Relaxed point defects in CdZn3Sn4N8 (P1)

Each is one defect in a periodic cell, named by the atoms that it adds and removes. Nearby atoms may have rearranged, and its site needn't be the most stable one. Unless it was free, the lattice is the bulk crystal's, which may come from another functional.

N in place of one Zn atom (Cd4N33Sn16Zn11, charge +2, atomic moments summing to 0.7 μB), loosely relaxed in r2SCAN+rVV10:
64
Lattice="5.8832 -6.8131 -5.5203 5.8848 -6.8133 5.5222 -5.8981 -6.8262 5.5205" pbc="T T T"
N 6.333 -9.342 -3.218
Sn 5.262 -7.65 -2.741
N 5.374 -11.231 -0.753
N 2.359 -5.831 -0.793
N 2.406 -12.748 -0.708
N 2.973 -9.152 -0.523
N 5.005 -7.785 -0.521
Sn 0.477 -12.813 0.011
Sn 6.423 -12.825 0.001
Sn 3.52 -11.199 0.049
Sn 9.386 -11.074 -0.011
Cd 6.474 -9.487 0.011
Cd 0.513 -9.314 -0.014
Sn 0.513 -5.946 -0.02
Sn 3.394 -4.29 -0.019
Cd 0.447 -2.575 -0.004
N 3.803 -8.203 0.103
N 3.581 -7.897 1.436
N 3.41 -14.427 2.048
N 9.254 -14.406 2.011
N 0.437 -12.828 2.121
N 6.364 -12.769 2.059
N 3.412 -11.159 2.104
N 9.332 -11.049 2.055
N 0.462 -5.948 2.063
N 3.427 -4.215 2.072
N 0.472 -9.373 2.223
N 6.394 -9.422 2.249
N 6.379 -16.18 2.332
Sn 2.462 -16.121 2.744
Sn 2.465 -9.424 2.673
Sn 5.4 -7.687 2.707
Zn -0.544 -4.276 2.747
Sn 8.377 -16.088 2.79
Sn 5.345 -14.418 2.781
Zn 2.392 -12.808 2.794
Zn 8.303 -12.695 2.755
Zn -0.515 -11.11 2.754
Zn 5.388 -11.123 2.797
Sn -0.528 -7.628 2.77
Zn 2.261 -5.641 2.806
N 2.603 -9.334 4.738
N 5.408 -17.974 4.807
N 2.648 -16.157 4.799
N 5.309 -14.354 4.832
N -0.584 -11.229 4.78
N 5.258 -11.194 4.811
N -3.289 -9.313 4.847
N -0.555 -7.588 4.829
N 5.283 -7.555 4.757
N 2.467 -5.932 4.772
N 2.305 -12.83 4.852
Zn 3.415 -14.436 5.545
Sn 3.362 -11.118 5.516
Cd 0.472 -9.412 5.537
Zn -2.459 -7.624 5.518
Zn 3.402 -7.628 5.472
Sn 0.374 -12.818 5.581
N 3.407 -14.443 7.594
N 0.453 -12.79 7.625
N 3.371 -11.03 7.625
Sn 2.491 -16.176 8.309
Zn 2.432 -12.76 8.276
Zn -0.516 -11.099 8.302

N in place of one Sn atom (Cd4N33Sn15Zn12, charge +1), loosely relaxed in r2SCAN+rVV10:
64
Lattice="5.8832 -6.8131 -5.5203 5.8848 -6.8133 5.5222 -5.8981 -6.8262 5.5205" pbc="T T T"
N 6.375 -9.391 -3.283
Sn 5.382 -7.64 -2.732
N 1.764 -12.732 -0.725
N 5.187 -11.243 -0.725
N 2.588 -9.35 -0.686
N 2.45 -5.992 -0.688
N 5.302 -7.667 -0.637
Sn 6.336 -12.759 0.037
Sn 9.444 -11.264 0
Sn 3.252 -11.156 -0.012
Cd 6.378 -9.46 0.011
Cd 0.471 -9.447 0.002
Zn 3.428 -7.654 0.032
Sn 0.516 -5.936 0.013
Sn 3.451 -4.33 0.032
Cd 0.484 -2.322 -0.03
N 9.321 -14.471 2.045
N 3.431 -14.512 2.068
N 6.381 -12.757 2.112
N 3.417 -11.107 2.056
N 9.341 -11.11 2.062
N 3.426 -7.651 2.1
N 0.487 -5.948 2.092
N 3.441 -4.3 2.124
N 6.368 -16.17 2.294
N 0.485 -9.351 2.256
N 6.365 -9.345 2.298
Sn 5.42 -7.528 2.603
N 0.536 -12.75 2.743
Sn 2.466 -16.224 2.798
Sn 8.372 -16.172 2.782
Sn 5.367 -14.431 2.814
Zn 2.492 -12.81 2.756
Zn 8.354 -12.783 2.777
Zn -0.497 -11.076 2.776
Zn 5.375 -11.077 2.779
Sn 2.489 -9.38 2.764
Sn -0.528 -7.618 2.774
Zn 2.431 -5.983 2.764
Zn -0.512 -4.287 2.769
N 5.613 -7.049 4.745
N 5.605 -18.341 4.83
N -0.566 -11.073 4.841
N 5.421 -11.083 4.822
N -3.297 -9.423 4.821
N 2.724 -9.34 4.825
N -0.604 -7.541 4.837
N 2.397 -6.001 4.824
N 6.307 -19.517 4.872
N 2.728 -16.301 4.86
N 5.353 -14.39 4.868
N 2.575 -12.807 4.874
Sn 0.524 -12.78 5.156
Sn 3.51 -11.116 5.547
Cd 0.549 -9.336 5.538
Zn 3.446 -14.498 5.554
Zn -2.393 -7.874 5.603
Zn 3.372 -7.604 5.559
N 0.491 -12.733 7.354
N 3.406 -14.487 7.617
N 3.41 -11.093 7.636
Zn 2.363 -12.799 8.032
Zn -0.446 -11.116 8.062
Sn 2.48 -16.219 8.281

N in place of one Sn atom (Cd4N33Sn15Zn12, charge +3, atomic moments summing to 1.4 μB), loosely relaxed in r2SCAN+rVV10:
64
Lattice="5.8832 -6.8131 -5.5203 5.8848 -6.8133 5.5222 -5.8981 -6.8262 5.5205" pbc="T T T"
N 6.364 -9.374 -3.253
Sn 5.342 -7.66 -2.74
N 2.611 -9.322 -0.768
N 2.424 -12.798 -0.661
N 8.307 -12.722 -0.707
N 5.355 -11.157 -0.703
N 5.308 -7.568 -0.7
N 2.454 -5.958 -0.736
Sn 3.42 -11.081 -0.212
Sn 0.48 -12.772 0.017
Sn 6.395 -12.755 0.031
Sn 9.363 -11.053 -0.001
Cd 6.392 -9.341 0.031
Zn 3.417 -7.645 -0.015
Sn 0.565 -6.01 0.026
Sn 3.455 -4.305 0.003
Cd 0.521 -2.55 0.033
Cd 0.542 -9.37 0.057
N 3.477 -7.405 1.949
N 9.291 -14.459 2.013
N 3.408 -14.47 2.062
N 0.455 -12.807 2.085
N 6.375 -12.785 2.095
N 9.29 -11.076 2.072
N 3.199 -10.917 2.138
N 0.478 -5.929 2.09
N 3.434 -4.26 2.077
N 6.333 -16.178 2.178
N 0.162 -9.419 2.21
N 6.384 -9.357 2.29
Sn 8.308 -16.139 2.695
Sn 2.465 -16.207 2.763
Sn 5.342 -14.447 2.791
Zn 2.292 -13.027 2.82
Zn 8.354 -12.762 2.752
Zn -0.55 -11.169 2.788
Sn -0.554 -7.575 2.78
Sn 5.346 -7.637 2.791
Zn 2.43 -5.923 2.771
Zn -0.461 -4.261 2.766
Zn 5.741 -11.108 2.875
N 2.876 -10.195 3.042
N 2.655 -9.692 4.095
N 5.363 -17.983 4.781
N 2.608 -16.167 4.817
N 5.331 -14.376 4.84
N 2.396 -12.843 4.809
N -0.528 -11.226 4.797
N 5.361 -11.201 4.81
N -3.242 -9.361 4.832
N 5.308 -7.571 4.844
N -0.547 -7.52 4.832
Zn 3.448 -14.517 5.545
Cd 0.352 -9.378 5.467
Zn -2.452 -7.646 5.544
Sn 0.463 -12.822 5.569
Sn 3.532 -11.376 5.616
Zn 3.519 -7.333 5.589
N 3.387 -14.417 7.583
N 0.475 -12.79 7.634
N 3.399 -11.076 7.622
Sn 2.514 -16.159 8.297
Zn 2.387 -12.8 8.301
Zn -0.51 -11.106 8.281

N in place of one Sn atom (Cd4N33Sn15Zn12, charge -1), loosely relaxed in r2SCAN+rVV10:
64
Lattice="5.8832 -6.8131 -5.5203 5.8848 -6.8133 5.5222 -5.8981 -6.8262 5.5205" pbc="T T T"
N 6.375 -9.392 -3.272
Sn 5.388 -7.631 -2.736
N 5.188 -11.242 -0.715
N 2.59 -9.386 -0.681
N 2.459 -5.984 -0.685
N 5.297 -7.674 -0.648
Sn 6.349 -12.759 0.03
Sn 9.495 -11.252 -0.003
Sn 3.234 -11.221 0.003
Cd 0.455 -9.504 -0.007
Cd 6.379 -9.463 0.005
Zn 3.424 -7.674 0.025
Sn 0.524 -5.948 0.016
Sn 3.454 -4.303 0.027
Cd 0.484 -2.341 -0.021
N 9.324 -14.468 2.047
N 3.422 -14.5 2.059
N 6.384 -12.763 2.108
N 3.423 -11.096 2.076
N 9.343 -11.111 2.067
N 3.418 -7.642 2.085
N 0.479 -5.949 2.093
N 3.44 -4.291 2.115
N 6.365 -16.178 2.287
N 6.363 -9.356 2.278
N 0.484 -9.347 2.254
Sn 5.416 -7.535 2.642
N 0.538 -12.745 2.739
Sn 2.473 -16.216 2.801
Sn 8.371 -16.174 2.784
Sn 5.363 -14.439 2.802
Zn 2.493 -12.8 2.762
Zn 8.359 -12.783 2.776
Zn -0.496 -11.073 2.779
Zn 5.38 -11.079 2.779
Sn 2.492 -9.367 2.77
Sn -0.538 -7.62 2.784
Zn 2.434 -5.976 2.765
Zn -0.524 -4.285 2.781
N 5.608 -18.364 4.706
N -4.079 -5.955 4.724
N -0.56 -11.068 4.84
N 5.421 -11.099 4.825
N -3.292 -9.396 4.812
N 2.732 -9.314 4.835
N -0.642 -7.527 4.848
N 5.608 -7.094 4.78
N 2.414 -5.987 4.827
N 6.316 -19.556 4.91
N 2.735 -16.294 4.864
N 5.365 -14.404 4.863
N 2.575 -12.799 4.864
Sn 0.518 -12.789 5.168
Sn 3.504 -11.107 5.549
Cd 0.54 -9.314 5.539
Zn 3.481 -7.573 5.54
Zn 3.45 -14.485 5.557
Zn -2.524 -7.723 5.561
N 0.483 -12.753 7.339
N 3.397 -14.474 7.617
N 3.404 -11.098 7.632
Zn 2.332 -12.787 8.13
Zn -0.443 -11.145 8.12
Sn 2.475 -16.218 8.271

N in place of one Sn atom (Cd4N33Sn15Zn12, charge -3), loosely relaxed in r2SCAN+rVV10:
64
Lattice="5.8832 -6.8131 -5.5203 5.8848 -6.8133 5.5222 -5.8981 -6.8262 5.5205" pbc="T T T"
N 6.389 -9.383 -3.249
Sn 5.384 -7.64 -2.751
N 4.345 -10.983 -0.986
N 2.686 -9.409 -0.811
N 5.37 -7.667 -0.684
N 2.485 -6.035 -0.675
N 3.435 -10.48 -0.316
Sn 0.57 -12.818 -0.041
Sn 6.329 -12.438 0.031
Sn 9.37 -11.161 0.005
Cd 6.341 -9.586 -0.008
Cd 0.579 -9.422 0.013
Zn 3.475 -7.671 0.005
Sn 3.509 -4.362 0.007
Cd 0.586 -2.48 -0.015
Sn 0.551 -5.984 0.054
N 3.431 -7.678 2.04
N 3.452 -14.522 2.062
N 9.333 -14.46 2.064
N 0.492 -12.794 2.059
N 6.414 -12.8 2.128
N 9.335 -11.094 2.092
N 0.489 -5.911 2.14
N 3.446 -4.304 2.086
N 6.367 -16.198 2.274
N 0.482 -9.353 2.276
N 6.413 -9.35 2.278
Sn 8.414 -16.256 2.597
Zn -0.678 -4.227 2.585
Zn 2.451 -12.832 2.706
Sn 2.494 -16.219 2.78
Sn 5.393 -14.444 2.795
Zn 8.342 -12.798 2.762
N 3.478 -11.156 2.842
Zn -0.478 -11.11 2.759
Zn 5.469 -11.106 2.813
Sn 2.494 -9.388 2.784
Sn -0.5 -7.594 2.836
Sn 5.375 -7.635 2.813
Zn 2.461 -5.977 2.814
N -3.586 -6.342 4.615
N 5.381 -18.01 4.8
N 2.67 -16.226 4.828
N 2.418 -12.97 4.818
N -0.481 -11.238 4.796
N -3.149 -9.431 4.84
N 2.453 -5.984 4.833
N 5.38 -14.402 4.861
N 5.494 -11.164 4.887
N 2.542 -9.301 4.867
N 5.246 -7.558 4.859
N -0.504 -7.372 4.88
Sn 3.441 -11.166 5.147
Zn 3.465 -14.519 5.542
Sn 0.532 -12.869 5.536
Cd 0.429 -9.299 5.524
Zn -2.427 -7.564 5.531
Zn 3.367 -7.624 5.536
N 3.333 -11.16 7.304
N 3.485 -14.509 7.566
N 0.435 -12.792 7.583
Zn 2.46 -12.774 8.246
Sn 2.516 -16.174 8.314
Zn -0.481 -11.112 8.288

N in place of one Sn atom (Cd4N33Sn15Zn12, charge +2, atomic moments summing to 0.7 μB), loosely relaxed in r2SCAN+rVV10:
64
Lattice="5.8832 -6.8131 -5.5203 5.8848 -6.8133 5.5222 -5.8981 -6.8262 5.5205" pbc="T T T"
N 6.381 -9.384 -3.273
Sn 5.367 -7.66 -2.738
N 5.193 -11.236 -0.732
N 2.604 -9.343 -0.699
N 5.352 -7.602 -0.671
N 2.456 -5.998 -0.697
N 1.753 -12.751 -0.649
Sn 6.338 -12.765 0.023
Sn 9.43 -11.257 0.001
Sn 3.266 -11.144 -0.002
Cd 6.373 -9.454 0.003
Cd 0.479 -9.427 -0.002
Zn 3.445 -7.647 0.02
Sn 0.521 -5.94 0.004
Sn 3.47 -4.341 0.003
Cd 0.502 -2.365 -0.022
N 9.325 -14.467 2.043
N 3.415 -14.498 2.072
N 6.383 -12.758 2.098
N 3.409 -11.104 2.065
N 9.345 -11.111 2.064
N 3.441 -7.648 2.087
N 0.487 -5.946 2.084
N 3.454 -4.297 2.097
N 6.361 -16.17 2.278
N 0.485 -9.352 2.256
N 6.365 -9.343 2.292
N 0.521 -12.74 2.406
Sn 5.403 -7.562 2.703
Zn 2.433 -5.977 2.749
Sn 2.479 -16.23 2.791
Sn 8.367 -16.173 2.767
Sn 5.364 -14.425 2.798
Zn 2.479 -12.8 2.762
Zn 8.346 -12.785 2.769
Zn -0.495 -11.074 2.761
Zn 5.381 -11.084 2.767
Sn 2.488 -9.367 2.764
Sn -0.53 -7.616 2.767
Zn -0.516 -4.289 2.761
N 2.498 -12.802 4.839
N -0.52 -11.158 4.797
N 5.407 -11.099 4.809
N -3.275 -9.432 4.807
N 2.721 -9.325 4.823
N -0.612 -7.548 4.831
N 5.597 -7.063 4.812
N 2.398 -5.994 4.807
N 6.305 -19.52 4.919
N 5.608 -18.346 4.869
N 2.72 -16.297 4.853
N 5.338 -14.383 4.856
Sn 0.53 -12.788 5.434
Zn 3.438 -14.497 5.538
Sn 3.495 -11.112 5.523
Cd 0.536 -9.347 5.514
Zn 3.395 -7.583 5.549
Zn -2.407 -7.864 5.604
N 0.489 -12.741 7.508
N 3.401 -14.477 7.604
N 3.403 -11.097 7.615
Zn 2.401 -12.798 8.091
Zn -0.466 -11.09 8.128
Sn 2.483 -16.217 8.269

Cd in place of one N atom (Cd5N31Sn16Zn12, charge +1), loosely relaxed in r2SCAN+rVV10:
64
Lattice="5.8832 -6.8131 -5.5203 5.8848 -6.8133 5.5222 -5.8981 -6.8262 5.5205" pbc="T T T"
N 6.405 -9.419 -3.292
Sn 5.408 -7.744 -2.725
N 5.39 -11.152 -0.761
N 2.741 -9.349 -0.774
N 2.419 -12.738 -0.674
N 5.356 -7.525 -0.684
N 2.457 -5.961 -0.672
Cd 0.574 -9.281 -0.527
Sn 0.509 -12.771 0.046
Sn 6.412 -12.75 -0.02
Sn 3.505 -11.11 0.005
Sn 9.312 -11.108 -0.009
Zn 3.459 -7.623 0.028
Sn 0.515 -5.967 0.029
Cd 0.5 -2.536 -0.026
Cd 6.377 -9.355 0.058
Sn 3.419 -4.266 0.073
Cd 0.156 -9.893 2.044
N 3.352 -14.465 2.059
N 9.36 -14.426 2.053
N 0.448 -12.802 2.13
N 6.43 -12.776 2.052
N 3.641 -11.207 2.068
N 9.195 -11.09 2.07
N 3.482 -7.643 2.068
N 0.483 -5.947 2.098
N 3.414 -4.273 2.135
N 6.363 -16.145 2.274
N 6.382 -9.332 2.296
Sn 8.416 -16.16 2.673
Sn 5.306 -14.371 2.694
Sn 2.686 -9.458 2.73
Sn 2.477 -16.185 2.804
Zn 8.268 -12.848 2.796
Zn 2.461 -12.742 2.769
Zn 5.51 -11.1 2.777
Sn 5.402 -7.579 2.792
Sn -0.736 -7.513 2.772
Zn 2.439 -6.008 2.764
Zn -0.486 -4.288 2.755
Zn -1.04 -11.805 3.029
N 5.271 -14.305 4.772
N 2.432 -12.753 4.804
N -0.574 -11.196 4.818
N 5.395 -11.181 4.793
N -3.245 -9.35 4.834
N 2.691 -9.355 4.831
N 5.348 -7.511 4.843
N 2.46 -5.97 4.81
N 5.352 -17.966 4.87
N 2.624 -16.166 4.855
N -0.601 -7.502 4.86
Zn 3.393 -14.421 5.541
Sn 3.492 -11.123 5.506
Cd 0.512 -9.33 5.455
Zn -2.497 -7.61 5.539
Zn 3.453 -7.615 5.514
Sn 0.535 -12.772 5.561
N 3.185 -14.314 7.571
N 0.441 -12.695 7.619
N 3.446 -11.083 7.58
Sn 2.474 -16.12 8.303
Zn 2.358 -12.663 8.318
Zn -0.531 -11.07 8.284

Cd in place of one N atom (Cd5N31Sn16Zn12, charge +3), loosely relaxed in r2SCAN+rVV10:
64
Lattice="5.8832 -6.8131 -5.5203 5.8848 -6.8133 5.5222 -5.8981 -6.8262 5.5205" pbc="T T T"
N 6.351 -9.346 -3.257
Sn 5.344 -7.603 -2.757
N 5.378 -11.152 -0.74
N 2.591 -9.291 -0.689
N 5.318 -7.515 -0.697
N 2.401 -5.96 -0.696
N 2.404 -12.755 -0.621
Sn 0.391 -12.759 -0.121
Sn 3.475 -11.03 -0.089
Sn 6.372 -12.747 0.047
Sn 9.287 -11.184 0.018
Cd 0.493 -9.381 0.02
Cd 6.36 -9.329 0.033
Zn 3.412 -7.588 0.01
Sn 0.493 -5.957 0.047
Sn 3.456 -4.33 0.02
Cd 0.482 -2.52 0.013
Zn 2.33 -12.719 1.945
N 9.29 -14.448 2.049
N 0.378 -12.752 1.972
N 3.419 -11.062 2.018
N 3.396 -7.647 2.041
N 6.367 -12.753 2.118
N 9.286 -11.083 2.093
N 0.468 -5.953 2.107
N 3.414 -4.288 2.088
N 3.375 -14.44 2.19
N 6.345 -16.204 2.265
N 0.452 -9.352 2.272
N 6.343 -9.38 2.28
Sn 5.4 -14.46 2.725
Zn -0.537 -11.083 2.748
Sn 2.46 -9.357 2.742
Sn 5.336 -7.637 2.736
Sn 2.44 -16.239 2.771
Sn 8.329 -16.119 2.79
Zn 8.328 -12.769 2.779
Zn 5.361 -11.091 2.758
Zn 2.435 -5.98 2.758
Zn -0.462 -4.269 2.78
Sn -0.499 -7.612 2.877
Cd 3.034 -13.28 4.309
N 5.273 -17.936 4.759
N 2.597 -16.218 4.841
N 5.207 -14.299 4.806
N -0.547 -11.195 4.772
N 5.307 -11.193 4.795
N 2.587 -9.302 4.812
N 5.275 -7.569 4.786
N 2.39 -5.992 4.807
N -3.28 -9.397 4.894
N -0.591 -7.537 4.921
Sn 0.501 -12.76 5.543
Cd 0.455 -9.387 5.526
Zn -2.496 -7.655 5.485
Zn 3.399 -7.59 5.528
Sn 3.507 -10.875 5.669
Zn 3.758 -15.084 5.914
N 0.49 -12.774 7.618
N 3.42 -14.518 7.722
N 3.409 -11.06 7.698
Zn 2.431 -12.793 8.302
Zn -0.538 -11.1 8.265
Sn 2.415 -16.242 8.369

Cd in place of one N atom (Cd5N31Sn16Zn12, charge +2, atomic moments summing to 0.7 μB), loosely relaxed in r2SCAN+rVV10:
64
Lattice="5.8832 -6.8131 -5.5203 5.8848 -6.8133 5.5222 -5.8981 -6.8262 5.5205" pbc="T T T"
N 6.412 -9.415 -3.292
Sn 5.409 -7.742 -2.73
N 5.38 -11.165 -0.76
N 2.739 -9.345 -0.768
N 2.428 -12.754 -0.68
N 5.352 -7.527 -0.689
N 2.456 -5.951 -0.685
Sn 0.515 -12.793 0.037
Sn 6.416 -12.75 -0.018
Sn 3.493 -11.11 -0.009
Sn 9.315 -11.107 -0.019
Cd 6.376 -9.36 0.042
Zn 3.455 -7.613 0.012
Sn 0.515 -5.951 0.005
Cd 0.498 -2.541 -0.022
Sn 3.419 -4.27 0.087
Cd 0.111 -9.961 1.969
N 3.358 -14.453 2.056
N 9.356 -14.424 2.055
N 0.453 -12.792 2.125
N 6.405 -12.748 2.052
N 3.549 -11.155 2.068
N 9.241 -11.067 2.068
N 3.466 -7.629 2.059
N 0.502 -5.933 2.08
N 3.431 -4.268 2.147
N 6.368 -16.139 2.293
N 6.371 -9.335 2.282
Sn 8.424 -16.163 2.676
Sn 5.307 -14.364 2.7
Sn 2.485 -16.178 2.805
Zn 2.449 -12.75 2.78
Zn 8.264 -12.833 2.784
Zn 5.464 -11.084 2.766
Sn 2.661 -9.401 2.762
Sn 5.396 -7.585 2.794
Sn -0.683 -7.468 2.791
Zn 2.45 -5.986 2.769
Zn -0.479 -4.274 2.756
Zn -1.037 -11.83 3.066
N 5.275 -14.298 4.778
N 2.434 -12.764 4.814
N -0.573 -11.206 4.841
N 5.379 -11.172 4.777
N -3.242 -9.354 4.841
N 2.661 -9.353 4.837
N -0.582 -7.522 4.85
N 5.334 -7.523 4.842
N 2.461 -5.972 4.814
N 5.365 -17.968 4.888
N 2.627 -16.162 4.856
Cd 6.46 -16.088 4.955
Zn 3.402 -14.427 5.536
Sn 3.483 -11.126 5.506
Cd 0.494 -9.353 5.492
Zn -2.491 -7.618 5.539
Zn 3.446 -7.613 5.525
Sn 0.537 -12.787 5.569
N 3.261 -14.366 7.58
N 0.468 -12.72 7.631
N 3.452 -11.088 7.58
Sn 2.455 -16.137 8.316
Zn 2.386 -12.684 8.316
Zn -0.513 -11.078 8.285

Cd in place of one Sn atom (Cd5N32Sn15Zn12, charge -2), relaxed in r2SCAN+rVV10:
64
Lattice="5.8832 -6.8131 -5.5203 5.8848 -6.8133 5.5222 -5.8981 -6.8262 5.5205" pbc="T T T"
N 6.36 -9.369 -3.277
Sn 5.368 -7.623 -2.749
N 5.363 -11.188 -0.753
N 2.646 -9.379 -0.741
N 5.346 -7.557 -0.703
N 2.419 -5.973 -0.715
Sn 0.503 -12.778 -0.003
Sn 6.39 -12.787 -0.004
Sn 3.46 -11.124 0.018
Sn 9.34 -11.115 -0.002
Cd 0.523 -9.375 0.036
Cd 6.365 -9.379 0.021
Zn 3.427 -7.653 0.007
Sn 0.496 -5.982 0.006
Sn 3.438 -4.319 0.005
Cd 0.476 -2.557 -0.024
N 3.504 -11.226 2.04
N 3.465 -7.514 1.986
N 3.4 -14.499 2.055
N 9.314 -14.457 2.082
N 0.474 -12.78 2.072
N 6.393 -12.807 2.069
N 9.251 -11.103 2.071
N 0.475 -5.968 2.078
N 3.413 -4.256 2.079
N 0.298 -9.401 2.226
N 6.346 -16.195 2.255
N 6.356 -9.36 2.277
Sn 8.362 -16.2 2.717
Zn 2.456 -12.762 2.734
Zn 5.366 -11.113 2.741
Zn 2.451 -5.989 2.749
Sn 2.456 -16.192 2.768
Sn 5.347 -14.455 2.761
Zn 8.319 -12.795 2.76
Zn -0.541 -11.101 2.754
Cd 2.46 -9.369 2.771
Sn -0.553 -7.656 2.753
Sn 5.325 -7.606 2.753
Zn -0.5 -4.296 2.755
N 5.337 -18.002 4.777
N 2.616 -16.187 4.826
N 5.31 -14.38 4.814
N 2.431 -12.793 4.807
N -0.571 -11.223 4.785
N 5.354 -11.2 4.778
N -3.261 -9.381 4.818
N -0.588 -7.546 4.818
N 5.33 -7.539 4.82
N -3.458 -5.976 4.806
N 2.439 -5.964 4.815
N 2.612 -9.35 5.013
Zn 3.415 -14.451 5.527
Sn 0.507 -12.789 5.53
Sn 3.443 -11.107 5.51
Cd 0.474 -9.386 5.472
Zn -2.477 -7.637 5.523
Zn 3.428 -7.643 5.531
N 3.365 -14.456 7.576
N 0.502 -12.762 7.601
N 3.44 -11.119 7.606
Sn 2.458 -16.185 8.28
Zn 2.437 -12.775 8.281
Zn -0.51 -11.107 8.272

Cd in place of one Sn atom (Cd5N32Sn15Zn12, charge -1, atomic moments summing to 0.8 μB), relaxed in r2SCAN+rVV10:
64
Lattice="5.8832 -6.8131 -5.5203 5.8848 -6.8133 5.5222 -5.8981 -6.8262 5.5205" pbc="T T T"
N 6.36 -9.368 -3.274
Sn 5.369 -7.622 -2.749
N 5.363 -11.188 -0.755
N 2.643 -9.375 -0.736
N 5.338 -7.554 -0.698
N 2.428 -5.973 -0.713
Sn 0.499 -12.782 0.001
Sn 6.391 -12.784 -0.002
Sn 3.461 -11.127 0.005
Sn 9.342 -11.115 -0.004
Cd 0.518 -9.376 0.025
Cd 6.368 -9.379 0.013
Zn 3.424 -7.654 -0.003
Sn 0.501 -5.98 0.003
Sn 3.442 -4.312 -0.002
Cd 0.479 -2.559 -0.018
N 3.509 -11.217 2.039
N 3.451 -7.526 1.984
N 3.404 -14.492 2.055
N 9.315 -14.46 2.076
N 0.482 -12.774 2.077
N 6.404 -12.804 2.071
N 9.275 -11.097 2.074
N 0.477 -5.964 2.078
N 3.415 -4.267 2.078
N 0.301 -9.38 2.222
N 6.346 -16.197 2.255
N 6.352 -9.372 2.271
Sn 8.36 -16.198 2.719
Zn 2.457 -12.764 2.742
Zn 5.378 -11.125 2.743
Sn 2.455 -16.193 2.768
Sn 5.354 -14.453 2.764
Zn 8.33 -12.794 2.76
Zn -0.528 -11.102 2.759
Cd 2.45 -9.395 2.773
Sn -0.571 -7.634 2.761
Sn 5.333 -7.627 2.763
Zn 2.44 -5.985 2.751
Zn -0.505 -4.294 2.753
N 5.341 -18.003 4.779
N 2.617 -16.187 4.825
N 5.311 -14.379 4.818
N 2.432 -12.792 4.806
N -0.56 -11.213 4.783
N 5.355 -11.199 4.777
N -3.262 -9.377 4.819
N -0.59 -7.544 4.823
N 5.321 -7.546 4.824
N -3.463 -5.977 4.807
N 2.441 -5.967 4.813
N 2.612 -9.355 4.99
Zn 3.416 -14.452 5.524
Sn 0.508 -12.788 5.527
Sn 3.448 -11.111 5.514
Cd 0.473 -9.374 5.48
Zn -2.479 -7.636 5.524
Zn 3.421 -7.639 5.53
N 3.355 -14.455 7.575
N 0.48 -12.774 7.602
N 3.429 -11.121 7.609
Sn 2.456 -16.188 8.282
Zn 2.425 -12.777 8.282
Zn -0.508 -11.106 8.275

Zn in place of one N atom (Cd4N31Sn16Zn13, charge +3), loosely relaxed in r2SCAN+rVV10:
64
Lattice="5.8832 -6.8131 -5.5203 5.8848 -6.8133 5.5222 -5.8981 -6.8262 5.5205" pbc="T T T"
N 6.35 -9.351 -3.263
Sn 5.344 -7.611 -2.762
N 5.361 -11.159 -0.752
N 2.587 -9.293 -0.711
N 5.337 -7.518 -0.703
N 2.401 -5.964 -0.693
N 2.402 -12.755 -0.639
Sn 0.406 -12.759 -0.103
Sn 3.46 -11.038 -0.084
Sn 6.369 -12.745 0.041
Sn 9.296 -11.188 0.024
Cd 0.477 -9.36 0.001
Cd 6.348 -9.347 0.035
Zn 3.42 -7.594 0.004
Sn 0.487 -5.944 0.048
Sn 3.479 -4.34 0.028
Cd 0.46 -2.526 0.009
N 9.291 -14.451 2.044
N 0.37 -12.747 1.984
N 3.418 -11.032 2.016
N 3.404 -7.63 2.038
N 6.37 -12.742 2.113
Zn 2.301 -12.643 2.102
N 9.286 -11.082 2.101
N 0.469 -5.956 2.109
N 3.423 -4.272 2.096
N 6.343 -16.199 2.27
N 3.346 -14.375 2.316
N 6.346 -9.376 2.282
N 0.45 -9.337 2.256
Sn 5.409 -14.449 2.715
Zn -0.54 -11.071 2.749
Sn 2.459 -9.331 2.742
Sn 5.35 -7.622 2.724
Sn 2.432 -16.228 2.781
Sn 8.343 -16.142 2.758
Zn 8.332 -12.775 2.779
Zn 5.359 -11.084 2.758
Zn 2.437 -5.968 2.759
Zn -0.48 -4.271 2.762
Sn -0.508 -7.609 2.885
Zn 3.189 -13.422 4.252
N 5.283 -17.938 4.76
N 5.136 -14.248 4.797
N -0.518 -11.217 4.77
N 5.308 -11.188 4.789
N 2.59 -9.338 4.81
N 5.282 -7.556 4.776
N 2.394 -6 4.811
N 2.589 -16.227 4.851
N -3.273 -9.402 4.919
N -0.6 -7.541 4.935
Sn 0.577 -12.786 5.496
Cd 0.456 -9.39 5.525
Zn -2.517 -7.631 5.477
Zn 3.407 -7.618 5.521
Sn 3.453 -10.998 5.59
Zn 3.694 -15.054 5.929
N 0.508 -12.772 7.579
N 3.406 -11.08 7.641
N 3.412 -14.518 7.743
Zn 2.43 -12.785 8.304
Zn -0.523 -11.112 8.26
Sn 2.413 -16.245 8.389
